Relaxed point defects in Y2HfS5 (Pbam)

Each is one defect in a periodic cell, named by the atoms that it adds and removes. Nearby atoms may have rearranged, and its site needn't be the most stable one. Unless it was free, the lattice is the bulk crystal's, which may come from another functional.

One Hf vacancy (Hf7S40Y16), relaxed in r2SCAN:
63
Lattice="0 7.8669 -7.5524 0 15.7339 0 11.2651 15.7339 -15.1048" pbc="T T T"
S 10.973 23.934 -21.705
S 10.237 30.073 -20.726
S 10.306 22.462 -20.422
S 9.13 32.876 -18.877
Hf 11.232 24.208 -18.772
S 8.881 25.12 -18.844
S 10.259 29.987 -17.187
S 10.226 22.538 -17.087
Y 9.367 19.783 -17.047
Y 9.256 27.42 -17.01
Y 7.827 31.189 -16.993
Y 7.603 23.586 -16.892
S 6.947 18.299 -16.712
S 7.806 21.141 -15.113
S 5.733 31.054 -15.128
S 9.154 24.99 -15.044
S 7.996 28.948 -15.026
S 9.17 16.952 -14.836
S 6.685 26.293 -13.457
S 6.616 18.27 -13.346
Y 9.192 19.495 -13.241
S 4.678 21.029 -13.157
Y 7.632 23.47 -13.226
Y 9.347 27.194 -13.222
Y 7.593 15.363 -13.087
S 4.671 28.78 -12.855
S 7.793 13.036 -11.374
S 3.374 18.296 -11.42
S 7.716 21.013 -11.385
S 3.416 26.039 -11.417
Hf 5.657 19.438 -11.337
S 5.73 23.988 -11.276
Hf 5.76 26.953 -11.28
S 5.655 15.801 -11.222
S 4.602 21.041 -9.706
S 4.535 12.868 -9.575
Y 3.583 16.05 -9.452
Y 2.017 11.604 -9.421
Y 2.01 19.942 -9.39
Y 3.556 23.657 -9.427
S 6.639 18.519 -9.255
Hf 5.604 11.919 -7.574
S 2.216 14.362 -7.597
S 5.571 15.711 -7.563
S 3.566 18.519 -7.575
S 0.026 11.71 -7.525
S 0.001 19.824 -7.515
Hf 5.567 20.247 -7.516
S 2.395 22.159 -7.481
S 3.499 10.313 -7.428
Hf 0.027 15.645 -7.441
Y 3.825 7.998 -5.687
Y 2.067 12.183 -5.703
Y 3.621 15.964 -5.67
S 1.029 17.074 -5.677
Y 2.055 19.96 -5.723
S 2.064 7.043 -3.942
S 0.09 11.261 -3.947
S 0.095 4.083 -3.774
S 2.135 14.3 -3.843
Hf 0.004 15.757 -3.665
S 1.093 16.95 -1.876
S 1.078 9.33 -1.615
